Relaxed structures: Sr2BiI

In Sr2BiI, a fraction x of the I atoms was replaced by Br. Every composition used one cell of 12 atoms with 3 of these sites, and the atoms and the lattice relaxed.

Sr2BiI (started in R-3m), relaxed in BLYP (VASP):
{"group": "C2/m", "cell": {"a": 8.718, "b": 5.034, "c": 8.704, "beta": 109.5}, "sites": [["Bi", "2a", 0, 0, 0], ["I", "2d", 0, 0.5, 0.5], ["Sr", "4i", 0.2362, 0.5, 0.2087]]}

Sr2BiI (R-3m), relaxed in r2SCAN+D3(BJ)-ATM (our DFT code):
{"group": "R-3m", "cell": {"a": 4.892, "c": 23.442}, "sites": [["Bi", "3a", 0, 0, 0], ["I", "3b", 0, 0, 0.5], ["Sr", "6c", 0, 0, 0.2615]]}

Sr2BiI (R-3m), relaxed in HISS (our DFT code):
{"group": "R-3m", "cell": {"a": 4.921, "c": 23.634}, "sites": [["Bi", "3a", 0, 0, 0], ["I", "3b", 0, 0, 0.5], ["Sr", "6c", 0, 0, 0.2625]]}

Sr2BiI (R-3m), relaxed in WC (SIESTA):
{"group": "R-3m", "cell": {"a": 4.861, "c": 23.083}, "sites": [["Bi", "3a", 0, 0, 0], ["I", "3b", 0, 0, 0.5], ["Sr", "6c", 0, 0, 0.2609]]}

Sr6Bi3I2Br (C2/m), relaxed in PBEsol (our DFT code):
{"group": "C2/m", "cell": {"a": 8.382, "b": 14.511, "c": 8.078, "beta": 110.27}, "sites": [["Bi", "2b", 0, 0.5, 0], ["Bi", "4g", 0, 0.1689, 0], ["Br", "2c", 0, 0, 0.5], ["I", "4h", 0, 0.3337, 0.5], ["Sr", "4i", 0.235, 0, 0.2213], ["Sr", "8j", 0.2441, 0.3362, 0.2232]]}

Sr6Bi3I2Br (C2/m), relaxed in r2SCAN (our DFT code):
{"group": "C2/m", "cell": {"a": 8.49, "b": 14.7, "c": 8.254, "beta": 110.07}, "sites": [["Bi", "2b", 0, 0.5, 0], ["Bi", "4g", 0, 0.1684, 0], ["Br", "2c", 0, 0, 0.5], ["I", "4h", 0, 0.3336, 0.5], ["Sr", "4i", 0.2343, 0, 0.2179], ["Sr", "8j", 0.2422, 0.3359, 0.2188]]}

Sr6Bi3I2Br (C2/m), relaxed in BLYP (VASP):
{"group": "C2/m", "cell": {"a": 8.684, "b": 15.034, "c": 8.576, "beta": 109.78}, "sites": [["Bi", "2b", 0, 0.5, 0], ["Bi", "4g", 0, 0.168, 0], ["Br", "2c", 0, 0, 0.5], ["I", "4h", 0, 0.3335, 0.5], ["Sr", "4i", 0.2333, 0, 0.2129], ["Sr", "8j", 0.2403, 0.3356, 0.2134]]}

Sr6Bi3I2Br (C2/m), relaxed in r2SCAN+D3(BJ)-ATM (our DFT code):
{"group": "C2/m", "cell": {"a": 8.446, "b": 14.624, "c": 8.17, "beta": 110.17}, "sites": [["Bi", "2b", 0, 0.5, 0], ["Bi", "4g", 0, 0.1685, 0], ["Br", "2c", 0, 0, 0.5], ["I", "4h", 0, 0.3336, 0.5], ["Sr", "4i", 0.2346, 0, 0.2196], ["Sr", "8j", 0.243, 0.336, 0.2208]]}

Sr6Bi3I2Br (C2/m), relaxed in HISS (our DFT code):
{"group": "C2/m", "cell": {"a": 8.496, "b": 14.71, "c": 8.243, "beta": 110.11}, "sites": [["Bi", "2b", 0, 0.5, 0], ["Bi", "4g", 0, 0.1682, 0], ["Br", "2c", 0, 0, 0.5], ["I", "4h", 0, 0.3335, 0.5], ["Sr", "4i", 0.2341, 0, 0.2169], ["Sr", "8j", 0.2417, 0.3358, 0.2175]]}

Sr6Bi3I2Br (C2/m), relaxed in WC (SIESTA):
{"group": "C2/m", "cell": {"a": 8.408, "b": 14.559, "c": 8.031, "beta": 110.41}, "sites": [["Bi", "2b", 0, 0.5, 0], ["Bi", "4g", 0, 0.169, 0], ["Br", "2c", 0, 0, 0.5], ["I", "4h", 0, 0.3337, 0.5], ["Sr", "4i", 0.2345, 0, 0.2218], ["Sr", "8j", 0.2441, 0.3364, 0.2233]]}

Sr6Bi3IBr2 (C2/m), relaxed in PBEsol (our DFT code):
{"group": "C2/m", "cell": {"a": 8.354, "b": 14.459, "c": 7.934, "beta": 110.6}, "sites": [["Bi", "2a", 0, 0, 0], ["Bi", "4g", 0, 0.3358, 0], ["Br", "4h", 0, 0.1669, 0.5], ["I", "2d", 0, 0.5, 0.5], ["Sr", "4i", 0.2494, 0.5, 0.2297], ["Sr", "8j", 0.2397, 0.1697, 0.2273]]}

Sr6Bi3IBr2 (C2/m), relaxed in HISS (our DFT code):
{"group": "C2/m", "cell": {"a": 8.464, "b": 14.652, "c": 8.1, "beta": 110.42}, "sites": [["Bi", "2a", 0, 0, 0], ["Bi", "4g", 0, 0.3351, 0], ["Br", "4h", 0, 0.1668, 0.5], ["I", "2d", 0, 0.5, 0.5], ["Sr", "4i", 0.2464, 0.5, 0.2233], ["Sr", "8j", 0.2383, 0.1693, 0.2221]]}

Sr2BiBr (R-3m), relaxed in r2SCAN+D3(BJ)-ATM (our DFT code):
{"group": "R-3m", "cell": {"a": 4.842, "c": 21.98}, "sites": [["Bi", "3a", 0, 0, 0], ["Br", "3b", 0, 0, 0.5], ["Sr", "6c", 0, 0, 0.2559]]}

Sr2BiBr (started in R-3m), relaxed in HISS (our DFT code):
{"group": "C2/m", "cell": {"a": 8.427, "b": 4.865, "c": 7.94, "beta": 110.73}, "sites": [["Bi", "2a", 0, 0, 0], ["Br", "2d", 0, 0.5, 0.5], ["Sr", "4i", 0.2428, 0.5, 0.2282]]}
